Relaxed crystal structures

InP6N11 (Cm), relaxed in HSE06:
{"group": "Cm", "cell": {"a": 4.966, "b": 8.446, "c": 9.487, "beta": 100.09}, "sites": [["In", "2a", 0.0109, 0, -0.0155], ["P", "4b", 0.5537, 0.1706, 0.2035], ["P", "4b", 0.3204, 0.161, 0.4621], ["P", "4b", 0.4468, 0.1694, 0.7894], ["N", "4b", 0.2293, 0.1902, 0.1429], ["N", "2a", 0.6614, 0, 0.1619], ["N", "4b", 0.5925, 0.2007, 0.3829], ["N", "2a", 0.1927, 0, 0.4011], ["N", "4b", 0.4057, 0.1834, 0.6227], ["N", "2a", 0.3432, 0, 0.8474], ["N", "4b", 0.7742, 0.1903, 0.856]]}

MgP8N14 (Cmcm), relaxed in HSE06:
{"group": "Cmcm", "cell": {"a": 8.413, "b": 5.044, "c": 23.227}, "sites": [["Mg", "4a", 0, 0, 0], ["P", "16h", 0.1718, 0.4691, 0.0807], ["P", "16h", 0.1683, 0.1574, 0.1866], ["N", "16h", 0.1897, 0.1673, 0.0577], ["N", "8f", 0, 0.5897, 0.0654], ["N", "16h", 0.2025, 0.4478, 0.1535], ["N", "8f", 0, 0.0489, 0.1708], ["N", "8g", 0.2173, 0.2024, 0.25]]}

InP2N4 (P-62m), relaxed in HSE06:
{"group": "P-62m", "cell": {"a": 4.945, "c": 9.151}, "sites": [["In", "2e", 0, 0, 0.35], ["P", "4h", "1/3", "2/3", 0.1687], ["N", "2c", "1/3", "2/3", 0], ["N", "6i", 0.3931, 0, 0.2387]]}

MgIn2P12N22 (C2/m), relaxed in HSE06:
{"group": "C2/m", "cell": {"a": 4.994, "b": 8.487, "c": 20.978, "beta": 98.62}, "sites": [["Mg", "2a", 0, 0, 0], ["In", "4i", 0.9463, 0, 0.4339], ["P", "8j", 0.5313, 0.171, 0.0903], ["P", "8j", 0.287, 0.1625, 0.207], ["P", "8j", 0.3917, 0.1701, 0.3542], ["N", "8j", 0.2116, 0.1909, 0.0644], ["N", "4i", 0.6397, 0, 0.073], ["N", "8j", 0.5626, 0.201, 0.1725], ["N", "4i", 0.1647, 0, 0.1824], ["N", "8j", 0.3643, 0.1873, 0.2801], ["N", "4i", 0.2948, 0, 0.3807], ["N", "8j", 0.7105, 0.1974, 0.387]]}

InP10N17 (Cm), relaxed in HSE06:
{"group": "Cm", "cell": {"a": 5.129, "b": 8.683, "c": 15.725, "beta": 95}, "sites": [["In", "2a", 0.006, 0, 0.0152], ["P", "4b", 0.5575, 0.1725, 0.1581], ["P", "4b", 0.2917, 0.1672, 0.3135], ["P", "4b", 0.3415, 0.1652, 0.5037], ["P", "4b", 0.6936, 0.1693, 0.6571], ["P", "4b", 0.425, 0.1718, 0.8147], ["N", "4b", 0.2607, 0.2078, 0.1234], ["N", "2a", 0.6421, 0, 0.1412], ["N", "4b", 0.5663, 0.2091, 0.2679], ["N", "2a", 0.197, 0, 0.2899], ["N", "4b", 0.3465, 0.2104, 0.4101], ["N", "2a", 0.2715, 0, 0.5342], ["N", "4b", 0.6361, 0.2163, 0.5536], ["N", "2a", 0.7837, 0, 0.6717], ["N", "4b", 0.4175, 0.2088, 0.6984], ["N", "2a", 0.3384, 0, 0.8244], ["N", "4b", 0.7222, 0.206, 0.8432]]}

InP8N14 (Imm2), relaxed in HSE06:
{"group": "Imm2", "cell": {"a": 8.606, "b": 26.934, "c": 5.104}, "sites": [["In", "4d", 0, 0.0511, 0.96], ["P", "8e", 0.1768, 0.1043, 0.4802], ["P", "8e", 0.3311, 0.1042, 0.9739], ["P", "8e", 0.1668, 0.1944, 0.1677], ["P", "8e", 0.3344, 0.1948, 0.67], ["N", "8e", 0.1976, 0.0844, 0.1816], ["N", "8e", 0.2887, 0.0822, 0.694], ["N", "4d", 0, 0.0918, 0.5775], ["N", "4d", 0, 0.4053, 0.5755], ["N", "8e", 0.2089, 0.1668, 0.4565], ["N", "8e", 0.2927, 0.1673, 0.9564], ["N", "4d", 0, 0.1778, 0.0771], ["N", "4d", 0, 0.3214, 0.0768], ["N", "8e", 0.2077, 0.2498, 0.2003]]}

InP4N6 (C2/m), relaxed in r2SCAN:
{"group": "I2/m", "cell": {"a": 5.01, "b": 8.64, "c": 16.077, "beta": 89.78}, "sites": [["In", "4i", -0.0006, 0, 0.0853], ["P", "8j", 0.5064, 0.1717, 0.1823], ["P", "8j", -0.0016, 0.3366, 0.1803], ["N", "4i", 0.6085, 0, 0.1502], ["N", "8j", 0.1966, 0.1923, 0.1516], ["N", "4i", 0.1158, 0.5, 0.1544], ["N", "8j", 0.7054, 0.2986, 0.1476]]}

InP8N14 (Pmm2), relaxed in HSE06:
{"group": "Pmm2", "cell": {"a": 8.605, "b": 13.465, "c": 5.105}, "sites": [["In", "2g", 0, 0.1022, 0.9602], ["P", "4i", 0.1769, 0.2085, 0.48], ["P", "4i", 0.3311, 0.2085, 0.9742], ["P", "4i", 0.1659, 0.3886, 0.1676], ["P", "4i", 0.3334, 0.3898, 0.67], ["N", "4i", 0.1978, 0.1684, 0.1816], ["N", "4i", 0.2889, 0.1646, 0.694], ["N", "2g", 0, 0.1834, 0.5772], ["N", "2h", 0.5, 0.1896, 0.0759], ["N", "4i", 0.2091, 0.3333, 0.4559], ["N", "4i", 0.2927, 0.3349, 0.9569], ["N", "2g", 0, 0.3539, 0.0766], ["N", "2h", 0.5, 0.3594, 0.5772], ["N", "2f", 0.2027, 0.5, 0.2011], ["N", "2f", 0.2868, 0.5, 0.6992]]}

In2P12N21 (C2/m), relaxed in r2SCAN:
{"group": "C2/m", "cell": {"a": 15.319, "b": 8.641, "c": 13.569, "beta": 79.62}, "sites": [["In", "4i", 0.9902, 0, 0.102], ["In", "4i", 0.3307, 0, 0.0349], ["P", "8j", 0.1458, 0.1733, 0.205], ["P", "8j", 0.4766, 0.1693, 0.2062], ["P", "8j", 0.8096, 0.1752, 0.2049], ["P", "8j", 0.0118, 0.1642, 0.3867], ["P", "8j", 0.3449, 0.1652, 0.388], ["P", "8j", 0.6785, 0.1651, 0.3873], ["N", "8j", 0.0525, 0.2012, 0.1641], ["N", "8j", 0.3894, 0.2093, 0.1612], ["N", "8j", 0.7215, 0.2064, 0.1622], ["N", "4i", 0.1775, 0, 0.1802], ["N", "4i", 0.5124, 0, 0.184], ["N", "4i", 0.8489, 0, 0.1824], ["N", "8j", 0.117, 0.2079, 0.3321], ["N", "8j", 0.4503, 0.2066, 0.3334], ["N", "8j", 0.7839, 0.2072, 0.3327], ["N", "4i", 0.9875, 0, 0.3485], ["N", "4i", 0.3202, 0, 0.3528], ["N", "4i", 0.654, 0, 0.3526], ["N", "4h", 0, 0.1975, 0.5], ["N", "8j", 0.3336, 0.2059, 0.5003]]}

MgIn2P12N22 (Pm), relaxed in r2SCAN:
{"group": "Pm", "cell": {"a": 5.043, "b": 8.613, "c": 11.255, "beta": 96.81}, "sites": [["Mg", "1b", 0.4475, 0.5, 0.8438], ["In", "1a", 0.0462, 0, 0.1218], ["In", "1a", 0.9552, 0, 0.8795], ["P", "2c", 0.5966, 0.1765, 0.2472], ["P", "2c", 0.0901, 0.3324, 0.2461], ["P", "2c", 0.3336, 0.1617, 0.4618], ["P", "2c", 0.8364, 0.3396, 0.4629], ["P", "2c", 0.4153, 0.1695, 0.7365], ["P", "2c", 0.9177, 0.3312, 0.7372], ["N", "2c", 0.2843, 0.1995, 0.1965], ["N", "2c", 0.7927, 0.2904, 0.1912], ["N", "1a", 0.6843, 0, 0.2162], ["N", "1b", 0.1883, 0.5, 0.2185], ["N", "2c", 0.6132, 0.2059, 0.3981], ["N", "2c", 0.1135, 0.2962, 0.3988], ["N", "1a", 0.2267, 0, 0.4093], ["N", "1b", 0.7273, 0.5, 0.4113], ["N", "2c", 0.3929, 0.1817, 0.5975], ["N", "2c", 0.8936, 0.3166, 0.5983], ["N", "1a", 0.3207, 0, 0.7862], ["N", "1b", 0.8198, 0.5, 0.7867], ["N", "2c", 0.7294, 0.1987, 0.7946], ["N", "2c", 0.2314, 0.3024, 0.7955]]}

MgIn2P12N22 (Pm), relaxed in HSE06:
{"group": "Pm", "cell": {"a": 5.036, "b": 8.607, "c": 11.27, "beta": 96.83}, "sites": [["Mg", "1b", 0.4472, 0.5, 0.8407], ["In", "1a", 0.0452, 0, 0.1223], ["In", "1a", 0.9553, 0, 0.8791], ["P", "2c", 0.5959, 0.1763, 0.2481], ["P", "2c", 0.0893, 0.3322, 0.2472], ["P", "2c", 0.334, 0.1618, 0.4617], ["P", "2c", 0.8366, 0.3393, 0.4628], ["P", "2c", 0.4153, 0.1694, 0.7359], ["P", "2c", 0.9178, 0.331, 0.7364], ["N", "2c", 0.2834, 0.1991, 0.1976], ["N", "2c", 0.7922, 0.2899, 0.1923], ["N", "1a", 0.6844, 0, 0.2173], ["N", "1b", 0.1864, 0.5, 0.2202], ["N", "2c", 0.6125, 0.2067, 0.3982], ["N", "2c", 0.1129, 0.2953, 0.399], ["N", "1a", 0.2292, 0, 0.4095], ["N", "1b", 0.7299, 0.5, 0.4114], ["N", "2c", 0.3926, 0.1815, 0.5972], ["N", "2c", 0.8929, 0.3165, 0.5979], ["N", "1a", 0.3206, 0, 0.7856], ["N", "1b", 0.8207, 0.5, 0.7855], ["N", "2c", 0.7296, 0.1985, 0.7938], ["N", "2c", 0.2314, 0.3022, 0.7943]]}

MgIn2P12N22 (Pm), relaxed in HSE06:
{"group": "Pm", "cell": {"a": 4.992, "b": 8.527, "c": 9.511, "beta": 100.54}, "sites": [["Mg", "1a", 0.0153, 0, 0.9938], ["In", "1b", 0.5105, 0.5, 0.9883], ["In", "1a", 0.8859, 0, 0.6238], ["P", "2c", 0.5488, 0.1704, 0.2025], ["P", "2c", 0.0514, 0.3285, 0.2021], ["P", "2c", 0.3242, 0.1634, 0.4604], ["P", "2c", 0.8227, 0.3419, 0.4611], ["P", "2c", 0.4495, 0.1702, 0.7928], ["P", "2c", 0.9464, 0.3327, 0.7926], ["N", "2c", 0.2271, 0.1925, 0.143], ["N", "2c", 0.7267, 0.3079, 0.1424], ["N", "1a", 0.6558, 0, 0.1678], ["N", "1b", 0.1545, 0.5, 0.1641], ["N", "2c", 0.593, 0.206, 0.3835], ["N", "2c", 0.0913, 0.2971, 0.3832], ["N", "1a", 0.2145, 0, 0.3977], ["N", "1b", 0.7003, 0.5, 0.3957], ["N", "2c", 0.395, 0.1838, 0.6229], ["N", "2c", 0.8984, 0.3245, 0.6235], ["N", "1a", 0.3467, 0, 0.8468], ["N", "1b", 0.8472, 0.5, 0.8519], ["N", "2c", 0.7769, 0.1905, 0.8542], ["N", "2c", 0.2753, 0.3104, 0.8558]]}
